Relaxed structures: P-3m1 Zr5Te6(10-10) on R-3m NaYS2(0001)

1 cell of Zr5Te6(10-10) on 6 of NaYS2(0001), with [0001] along [1-100]; the film is strained by +0.9% and −3.8% in the plane and +2.2% along its normal. The learned potential PET-MAD placed the film on the substrate, for up to three pairs of terminations. DFT then relaxed up to 6 Å on each side of the interface, with the rest of the substrate held and the rest of the film rigid, and the same atoms of each slab alone.

The interface (18 Na, 36 S, 36 Te, 18 Y and 30 Zr atoms), relaxed in r2SCAN+rVV10:
138
Lattice="-5.9381 -3.4283 0 5.9381 -10.285 0 0 0 53.76" pbc="T T F"
Na 1.95 -10.302 6.705
Na -0.03 -6.873 6.705
Na -2.009 -3.445 6.705
S 0.008 -11.421 8.115
S -1.971 -7.993 8.115
S 1.964 -8.008 8.054
S -3.95 -4.564 8.115
S -0.016 -4.58 8.054
S -1.995 -1.152 8.054
Y -0.023 -9.155 9.632
Y 3.977 -9.134 9.566
Y -2.002 -5.727 9.632
Y 1.997 -5.706 9.566
Y -3.981 -2.298 9.632
Y 0.018 -2.277 9.566
S 2 -10.271 11.108
S 3.936 -6.869 11.109
S 0.021 -6.843 11.108
S -1.959 -3.414 11.108
S 1.956 -3.441 11.109
S -0.023 -0.012 11.109
Na 0 -11.428 12.885
Na -1.979 -8 12.885
Na 1.979 -8 12.885
Na -3.959 -4.571 12.885
Na 0 -4.571 12.885
Na -1.979 -1.143 12.885
S 0 -9.142 14.647
S 3.959 -9.142 14.647
S -1.979 -5.714 14.647
S 1.979 -5.714 14.647
S -3.959 -2.286 14.647
S 0 -2.286 14.647
Y 1.979 -10.285 16.163
Y 0 -6.857 16.163
Y 3.959 -6.857 16.163
Y -1.979 -3.428 16.163
Y 1.979 -3.428 16.163
Y 0 0 16.163
S 0 -11.428 17.678
S -1.979 -8 17.678
S 1.979 -8 17.678
S -3.959 -4.571 17.678
S 0 -4.571 17.678
S -1.979 -1.143 17.678
Na 0 -9.142 19.441
Na 3.959 -9.142 19.441
Na -1.979 -5.714 19.441
Na 1.979 -5.714 19.441
Na -3.959 -2.286 19.441
Na 0 -2.286 19.441
S -1.935 -10.257 21.234
S 1.933 -10.293 21.179
S -0.031 -6.878 21.204
S -3.909 -6.837 21.232
S -2.008 -3.467 21.177
S -5.894 -3.405 21.207
Y -1.971 -1.14 22.633
Y 2.002 -8.004 22.667
Y 0.009 -4.553 22.664
Y -0.002 -11.441 22.777
Y -1.965 -7.995 22.782
Y -3.969 -4.572 22.774
S 3.938 -9.172 24.103
S 1.97 -5.72 24.072
S -0.036 -2.293 24.102
S -3.916 -2.266 24.26
S 0.031 -9.124 24.412
S -1.943 -5.704 24.402
Na 0.217 -6.735 25.746
Na 2.128 -10.276 25.753
Na -1.895 -3.323 25.753
Te 2.802 -5.268 27.138
Te -0.96 -12.011 27.264
Te -4.927 -5.162 27.261
Zr -0.554 -9.306 28.155
Zr -2.381 -6.157 28.173
Zr -1.239 -0.738 28.815
Zr 2.794 -7.68 28.868
Zr 0.709 -4.073 28.867
Te -2.075 -3.451 29.45
Te 1.932 -10.395 29.458
Te 0.079 -6.842 29.537
Te -5.528 -3.213 30.733
Te -1.49 -9.977 30.863
Te -3.428 -6.639 30.871
Zr -0.251 -2.504 31.544
Zr 3.653 -9.28 31.555
Zr 1.764 -5.883 31.814
Zr 0.84 -11.176 32.305
Zr -3.285 -4.007 32.289
Te 1.186 -8.427 33.041
Te -0.716 -5.067 33.029
Te -2.479 -1.455 33.139
Te -2.472 -8.312 34.111
Te 4.971 -8.679 34.241
Te 0.958 -1.675 34.228
Zr -2.421 -5.527 35.346
Zr -4.214 -2.463 35.343
Zr -0.078 -9.672 35.353
Zr 2.53 -7.291 35.403
Zr 0.907 -4.481 35.411
Te 2.482 -10.109 36.478
Te -1.536 -3.088 36.471
Te -0.067 -6.911 36.608
Te -0.012 -0.025 37.547
Te -1.732 -10.113 37.703
Te -3.668 -6.752 37.699
Zr 0.828 -11.216 38.483
Zr -3.328 -3.976 38.463
Zr 1.634 -5.932 38.806
Zr 3.623 -9.156 39.156
Zr -0.174 -2.578 39.164
Te 0.895 -8.553 39.943
Te -0.996 -5.229 39.956
Te -2.776 -1.612 40.044
Te -2.714 -8.443 41.087
Te -0.414 -11.785 41.184
Te -4.425 -4.803 41.171
Zr 2.83 -7.778 42.005
Zr 0.628 -3.961 42.035
Zr -1.127 -0.713 42.218
Zr -0.385 -9.153 42.644
Zr -2.154 -6.093 42.655
Te 2.194 -10.321 43.264
Te -1.907 -3.276 43.273
Te 0.548 -6.567 43.467
Te -5.588 -3.256 44.652
Te 3.9 -6.788 44.78
Te 2.042 -3.569 44.801
Zr -1.1 -7.535 45.479
Zr 0.663 -10.749 45.572
Zr 3.61 -9.581 45.573
Zr -3.02 -4.386 45.586
Zr -0.522 -2.423 45.564
Te 1.234 -8.476 47.088
Te -0.763 -5.034 47.093
Te -2.929 -1.728 47.07

The strained slab of P-3m1 Zr5Te6(10-10) alone (36 Te and 30 Zr atoms), relaxed in r2SCAN+rVV10:
66
Lattice="-5.9381 -3.4283 0 5.9381 -10.285 0 0 0 33.6" pbc="T T F"
Te 2.936 -5.197 6.745
Te 4.894 -8.575 6.809
Te 0.988 -1.81 6.808
Zr -0.559 -9.455 8.057
Zr -2.502 -6.095 8.061
Zr -1.199 -0.725 8.492
Zr 2.8 -7.653 8.574
Zr 0.743 -4.086 8.57
Te 1.997 -10.394 9.189
Te 0.089 -6.84 9.22
Te -2.035 -3.407 9.182
Te -5.477 -3.193 10.412
Te -1.502 -9.99 10.665
Te -3.436 -6.652 10.668
Zr 3.715 -9.315 11.268
Zr -0.241 -2.449 11.259
Zr 1.749 -5.897 11.526
Zr 0.856 -11.174 12.035
Zr -3.266 -4.006 12.019
Te 1.203 -8.426 12.772
Te -0.7 -5.066 12.759
Te -2.463 -1.454 12.87
Te -2.455 -8.31 13.841
Te 4.987 -8.678 13.971
Te -4.963 -5.102 13.958
Zr -0.061 -9.671 15.083
Zr 2.547 -7.29 15.134
Zr -2.404 -5.526 15.077
Zr 0.923 -4.48 15.141
Zr -4.197 -2.462 15.074
Te 2.498 -10.107 16.208
Te -1.519 -3.087 16.201
Te -0.05 -6.91 16.338
Te 0.004 -0.024 17.278
Te -1.715 -10.111 17.433
Te -3.652 -6.751 17.429
Zr 0.845 -11.214 18.213
Zr -3.311 -3.974 18.194
Zr 1.651 -5.931 18.537
Zr 3.639 -9.155 18.886
Zr -0.158 -2.577 18.895
Te 0.912 -8.552 19.673
Te -0.98 -5.228 19.686
Te -2.76 -1.611 19.775
Te -2.697 -8.441 20.818
Te -0.398 -11.784 20.914
Te -4.408 -4.802 20.901
Zr 2.847 -7.777 21.736
Zr 0.645 -3.96 21.766
Zr -1.111 -0.712 21.948
Zr -0.369 -9.152 22.374
Zr -2.138 -6.092 22.385
Te 2.21 -10.32 22.994
Te -1.891 -3.274 23.003
Te 0.564 -6.566 23.197
Te -5.572 -3.255 24.382
Te 3.916 -6.787 24.51
Te 2.059 -3.568 24.531
Zr -1.083 -7.534 25.209
Zr 0.679 -10.748 25.302
Zr 3.626 -9.58 25.303
Zr -3.004 -4.385 25.316
Zr -0.506 -2.421 25.295
Te 1.25 -8.474 26.819
Te -0.746 -5.033 26.824
Te -2.913 -1.726 26.801

The interface (18 Na, 36 S, 36 Te, 18 Y and 30 Zr atoms), relaxed in r2SCAN+rVV10:
138
Lattice="-5.9381 -3.4283 0 5.9381 -10.285 0 0 0 53.76" pbc="T T F"
Na 1.95 -10.302 6.532
Na -0.03 -6.873 6.532
Na -2.009 -3.445 6.532
S 0.008 -11.421 7.942
S -1.971 -7.993 7.942
S 1.964 -8.008 7.881
S -3.95 -4.564 7.942
S -0.016 -4.58 7.881
S -1.995 -1.152 7.881
Y 3.977 -9.134 9.394
Y 1.997 -5.706 9.394
Y 0.018 -2.277 9.394
Y -0.023 -9.155 9.46
Y -2.002 -5.727 9.46
Y -3.981 -2.298 9.46
S 2 -10.271 10.935
S 3.936 -6.869 10.937
S 0.021 -6.843 10.935
S -1.959 -3.414 10.935
S 1.956 -3.441 10.937
S -0.023 -0.012 10.937
Na 0 -11.428 12.712
Na -1.979 -8 12.712
Na 1.979 -8 12.712
Na -3.959 -4.571 12.712
Na 0 -4.571 12.712
Na -1.979 -1.143 12.712
S 0 -9.142 14.475
S 3.959 -9.142 14.475
S -1.979 -5.714 14.475
S 1.979 -5.714 14.475
S -3.959 -2.286 14.475
S 0 -2.286 14.475
Y 1.979 -10.285 15.99
Y 0 -6.857 15.99
Y 3.959 -6.857 15.99
Y -1.979 -3.428 15.99
Y 1.979 -3.428 15.99
Y 0 0 15.99
S 0 -11.428 17.505
S -1.979 -8 17.505
S 1.979 -8 17.505
S -3.959 -4.571 17.505
S 0 -4.571 17.505
S -1.979 -1.143 17.505
Na 0 -9.142 19.268
Na 3.959 -9.142 19.268
Na -1.979 -5.714 19.268
Na 1.979 -5.714 19.268
Na -3.959 -2.286 19.268
Na 0 -2.286 19.268
S -1.965 -10.277 21.048
S 1.957 -10.299 21.038
S -0.023 -6.87 21.038
S -3.942 -6.849 21.047
S -5.922 -3.419 21.047
S -2.001 -3.441 21.037
Y 3.971 -11.42 22.529
Y 1.991 -7.993 22.53
Y 0.013 -4.566 22.529
Y -0.021 -11.44 22.587
Y -2 -8.012 22.587
Y -3.977 -4.582 22.583
S -0.016 -2.295 24.037
S 3.942 -9.152 24.051
S 0.012 -9.137 24.082
S -1.966 -5.705 24.094
S 1.962 -5.724 24.05
S -3.943 -2.28 24.094
Na 1.998 -10.261 25.511
Na 0.031 -6.855 25.51
Na -1.947 -3.412 25.503
Te -0.282 -11.583 27.308
Te -2.236 -8.202 27.309
Te -4.478 -4.891 27.288
Zr 5 -10.507 28.582
Zr 1.335 -4.159 28.573
Zr 3.297 -7.268 28.827
Zr -2.104 -5.622 28.87
Zr -3.926 -2.476 28.876
Te 2.384 -9.936 29.539
Te 0.528 -6.713 29.538
Te -1.212 -3.006 29.596
Te -1.016 -9.747 30.837
Te -3.66 -6.562 31.007
Te -5.512 -3.357 31.017
Zr 3.883 -8.794 31.861
Zr 2.265 -5.987 31.864
Zr 1.331 -11.152 31.985
Zr -1.051 -7.003 31.987
Zr -2.808 -3.942 32.008
Te -0.139 -4.571 33.072
Te -2.059 -1.307 33.079
Te 1.33 -8.394 33.209
Te -4.553 -4.937 34.149
Te -0.334 -11.596 34.304
Te -2.271 -8.235 34.301
Zr -1.93 -5.459 35.065
Zr -3.712 -2.414 35.084
Zr 3.032 -7.416 35.408
Zr 5.02 -10.639 35.758
Zr 1.223 -4.061 35.766
Te 2.293 -10.037 36.544
Te 0.401 -6.712 36.557
Te -1.379 -3.096 36.646
Te -1.316 -9.926 37.689
Te -3.027 -6.286 37.773
Te -4.955 -2.983 37.785
Zr 4.201 -9.238 38.564
Zr 2.03 -5.472 38.588
Zr 0.265 -2.21 38.838
Zr 1.055 -10.621 39.255
Zr -0.742 -7.553 39.273
Te -0.386 -4.768 40.064
Te -2.288 -1.407 40.051
Te 1.887 -8.081 40.162
Te -4.043 -4.652 41.134
Te -0.614 -11.729 41.251
Te -2.539 -8.448 41.264
Zr 0.132 -9.1 42.281
Zr 1.956 -12.202 42.359
Zr -1.655 -5.981 42.37
Zr 1.054 -3.648 42.586
Zr -0.624 -0.74 42.587
Te 2.797 -9.674 43.341
Te 0.952 -6.502 43.355
Te -1.634 -3.262 43.563
Te -1.377 -9.971 44.76
Te -3.185 -6.282 44.877
Te -5.027 -3.094 44.868
Zr 1.319 -10.597 45.541
Zr -0.573 -7.33 45.558
Zr -0.006 -2.322 45.573
Zr 4.183 -9.31 45.732
Zr 1.984 -5.487 45.739
Te 1.775 -8.155 47.137
Te -0.327 -4.808 47.178
Te -2.322 -1.363 47.173

The strained slab of P-3m1 Zr5Te6(10-10) alone (36 Te and 30 Zr atoms), relaxed in r2SCAN+rVV10:
66
Lattice="-5.9381 -3.4283 0 5.9381 -10.285 0 0 0 33.6" pbc="T T F"
Te -0.298 -11.613 6.893
Te -2.272 -8.203 6.892
Te -4.542 -4.931 6.926
Zr 4.962 -10.494 8.265
Zr 1.329 -4.203 8.264
Zr 3.262 -7.288 8.48
Zr -2.143 -5.643 8.474
Zr -3.962 -2.5 8.478
Te 2.328 -9.961 9.142
Te 0.476 -6.753 9.139
Te -1.245 -3.027 9.207
Te -1.029 -9.756 10.469
Te -3.673 -6.564 10.652
Te -5.522 -3.368 10.659
Zr 3.86 -8.816 11.434
Zr 2.234 -5.995 11.434
Zr 1.322 -11.158 11.615
Zr -1.061 -7.01 11.618
Zr -2.81 -3.942 11.627
Te -0.149 -4.578 12.698
Te -2.07 -1.313 12.705
Te 1.32 -8.4 12.835
Te -4.563 -4.944 13.775
Te -0.345 -11.602 13.93
Te -2.282 -8.242 13.926
Zr -1.941 -5.465 14.691
Zr -3.723 -2.42 14.71
Zr 3.021 -7.422 15.034
Zr 5.009 -10.646 15.383
Zr 1.212 -4.068 15.392
Te 2.282 -10.043 16.17
Te 0.39 -6.719 16.183
Te -1.389 -3.102 16.272
Te -1.327 -9.932 17.315
Te -3.038 -6.293 17.398
Te -4.966 -2.99 17.411
Zr 4.19 -9.245 18.19
Zr 2.019 -5.478 18.214
Zr 0.254 -2.216 18.464
Zr 1.044 -10.627 18.88
Zr -0.752 -7.56 18.899
Te -0.396 -4.774 19.69
Te -2.299 -1.414 19.677
Te 1.876 -8.088 19.788
Te -4.054 -4.659 20.759
Te -0.624 -11.735 20.876
Te -2.549 -8.455 20.89
Zr 0.121 -9.106 21.907
Zr 1.946 -12.208 21.985
Zr -1.666 -5.988 21.996
Zr 1.043 -3.655 22.212
Zr -0.635 -0.747 22.213
Te 2.787 -9.68 22.967
Te 0.941 -6.508 22.981
Te -1.645 -3.268 23.188
Te -1.387 -9.977 24.386
Te -3.196 -6.289 24.503
Te -5.038 -3.101 24.494
Zr 1.308 -10.604 25.166
Zr -0.584 -7.337 25.184
Zr -0.016 -2.329 25.199
Zr 4.173 -9.317 25.358
Zr 1.973 -5.494 25.364
Te 1.764 -8.162 26.762
Te -0.338 -4.814 26.803
Te -2.333 -1.37 26.799

The interface (18 Na, 36 S, 36 Te, 18 Y and 30 Zr atoms), relaxed in r2SCAN+rVV10:
138
Lattice="-5.9381 -3.4283 0 5.9381 -10.285 0 0 0 53.76" pbc="T T F"
Na 1.95 -10.302 6.521
Na -0.03 -6.873 6.521
Na -2.009 -3.445 6.521
S 0.008 -11.421 7.931
S -1.971 -7.993 7.931
S 1.964 -8.008 7.87
S -3.95 -4.564 7.931
S -0.016 -4.58 7.87
S -1.995 -1.152 7.87
Y -0.023 -9.155 9.449
Y 3.977 -9.134 9.383
Y -2.002 -5.727 9.449
Y 1.997 -5.706 9.383
Y -3.981 -2.298 9.449
Y 0.018 -2.277 9.383
S 2 -10.271 10.924
S 3.936 -6.869 10.926
S 0.021 -6.843 10.924
S -1.959 -3.414 10.924
S 1.956 -3.441 10.926
S -0.023 -0.012 10.926
Na 0 -11.428 12.701
Na -1.979 -8 12.701
Na 1.979 -8 12.701
Na -3.959 -4.571 12.701
Na 0 -4.571 12.701
Na -1.979 -1.143 12.701
S 0 -9.142 14.464
S 3.959 -9.142 14.464
S -1.979 -5.714 14.464
S 1.979 -5.714 14.464
S -3.959 -2.286 14.464
S 0 -2.286 14.464
Y 1.979 -10.285 15.979
Y 0 -6.857 15.979
Y 3.959 -6.857 15.979
Y -1.979 -3.428 15.979
Y 1.979 -3.428 15.979
Y 0 0 15.979
S 0 -11.428 17.494
S -1.979 -8 17.494
S 1.979 -8 17.494
S -3.959 -4.571 17.494
S 0 -4.571 17.494
S -1.979 -1.143 17.494
Na 0 -9.142 19.257
Na 3.959 -9.142 19.257
Na -1.979 -5.714 19.257
Na 1.979 -5.714 19.257
Na -3.959 -2.286 19.257
Na 0 -2.286 19.257
S -1.958 -10.272 21.036
S 1.96 -10.296 21.025
S -0.023 -6.875 21.023
S -3.941 -6.847 21.034
S -5.916 -3.416 21.035
S -2.007 -3.44 21.023
Y 1.993 -7.987 22.514
Y 0.01 -4.565 22.51
Y -1.962 -1.137 22.513
Y -0.012 -11.435 22.573
Y -2.001 -8.011 22.578
Y -3.98 -4.585 22.578
S 3.951 -9.147 24.008
S 1.955 -5.724 24.027
S -0.021 -2.301 24.026
S 1.997 -12.556 24.097
S 0.022 -9.134 24.098
S -1.968 -5.707 24.067
Na 2.039 -10.253 25.487
Na 0.002 -6.827 25.51
Na -1.952 -3.44 25.51
Te -0.714 -11.842 27.297
Te -2.389 -8.235 27.261
Te -4.363 -4.813 27.26
Zr 1.711 -12.47 28.732
Zr -0.046 -9.434 28.738
Zr 2.889 -7.049 28.701
Zr -0.703 -0.838 28.695
Zr 1.173 -3.896 28.843
Te 0.188 -6.608 29.476
Te -1.666 -3.394 29.478
Te 2.665 -9.892 29.585
Te -3.092 -6.354 30.809
Te 0.374 -13.398 31.019
Te -1.516 -10.118 31.029
Zr 1.853 -5.498 31.583
Zr 0.126 -2.501 31.585
Zr 1.126 -10.788 31.961
Zr -0.843 -7.579 32.28
Zr -3.032 -3.777 32.267
Te 3.764 -11.453 33.08
Te 1.831 -8.153 33.093
Te -0.411 -4.803 33.181
Te -0.465 -11.7 34.224
Te -2.762 -8.399 34.308
Te -4.658 -5.078 34.321
Zr -0.058 -8.943 35.123
Zr -3.819 -2.421 35.099
Zr -2 -5.783 35.373
Zr 4.889 -10.673 35.79
Zr 3.131 -7.583 35.808
Te 0.541 -6.499 36.599
Te -1.418 -3.171 36.586
Te 2.274 -10.124 36.697
Te -3.669 -6.702 37.669
Te 0.745 -13.211 37.786
Te -1.134 -9.903 37.799
Zr 4.014 -9.126 38.901
Zr 2.25 -6.027 38.911
Zr -0.167 -1.925 38.904
Zr -1.116 -7.095 38.961
Zr -2.738 -4.284 38.969
Te 3.216 -11.757 40.029
Te 1.349 -8.462 40.036
Te -0.146 -4.656 40.165
Te -0.199 -11.546 41.105
Te -2.479 -8.243 41.261
Te -4.421 -4.886 41.257
Zr 4.924 -10.651 42.042
Zr 3.146 -7.55 42.066
Zr -1.896 -5.663 42.288
Zr 0.014 -9.12 42.702
Zr -3.927 -2.297 42.705
Te 0.72 -6.357 43.338
Te -1.182 -3.055 43.342
Te 2.69 -9.88 43.612
Te -3.503 -6.598 44.682
Te 0.234 -13.48 44.865
Te -1.648 -10.205 44.874
Zr -0.823 -7.481 45.444
Zr -2.93 -3.839 45.446
Zr 1.1 -10.805 45.608
Zr 1.722 -5.705 45.909
Zr -0.115 -2.523 45.916
Te 1.32 -8.326 47.159
Te -0.769 -5.022 47.211
Te -2.585 -1.562 47.165

The strained slab of P-3m1 Zr5Te6(10-10) alone (36 Te and 30 Zr atoms), relaxed in r2SCAN+rVV10:
66
Lattice="-5.9381 -3.4283 0 5.9381 -10.285 0 0 0 33.6" pbc="T T F"
Te -2.393 -8.257 6.824
Te -4.384 -4.806 6.821
Te -0.716 -11.845 6.903
Zr 1.706 -12.493 8.347
Zr 2.873 -7.047 8.329
Zr -0.707 -0.853 8.323
Zr -0.066 -9.428 8.35
Zr 1.156 -3.907 8.448
Te 0.173 -6.612 9.098
Te -1.675 -3.406 9.099
Te 2.651 -9.902 9.17
Te -3.099 -6.359 10.409
Te 0.361 -13.402 10.637
Te -1.524 -10.126 10.645
Zr 1.851 -5.498 11.186
Zr 0.125 -2.504 11.188
Zr 1.127 -10.79 11.552
Zr -0.856 -7.578 11.891
Zr -3.038 -3.789 11.877
Te 3.757 -11.458 12.689
Te 1.824 -8.158 12.702
Te -0.418 -4.808 12.791
Te -0.472 -11.705 13.834
Te -2.769 -8.403 13.918
Te -4.665 -5.083 13.93
Zr -0.065 -8.947 14.733
Zr -3.826 -2.426 14.709
Zr -2.007 -5.788 14.983
Zr 4.882 -10.678 15.399
Zr 3.124 -7.588 15.418
Te 0.533 -6.504 16.209
Te -1.425 -3.176 16.196
Te 2.267 -10.129 16.307
Te -3.676 -6.707 17.279
Te 0.738 -13.216 17.395
Te -1.141 -9.908 17.409
Zr 4.007 -9.13 18.511
Zr 2.243 -6.032 18.52
Zr -0.174 -1.93 18.514
Zr -1.123 -7.1 18.571
Zr -2.745 -4.289 18.578
Te 3.209 -11.762 19.638
Te 1.342 -8.467 19.645
Te -0.153 -4.661 19.775
Te -0.206 -11.551 20.715
Te -2.486 -8.248 20.87
Te -4.428 -4.891 20.866
Zr 4.917 -10.656 21.652
Zr 3.139 -7.555 21.676
Zr -1.903 -5.668 21.897
Zr 0.007 -9.125 22.312
Zr -3.934 -2.302 22.315
Te 0.713 -6.362 22.947
Te -1.189 -3.06 22.951
Te 2.683 -9.885 23.222
Te -3.51 -6.603 24.291
Te 0.227 -13.485 24.475
Te -1.655 -10.21 24.484
Zr -0.83 -7.486 25.054
Zr -2.937 -3.844 25.055
Zr 1.093 -10.81 25.217
Zr 1.715 -5.71 25.519
Zr -0.122 -2.528 25.526
Te 1.313 -8.331 26.769
Te -0.776 -5.027 26.82
Te -2.592 -1.567 26.774
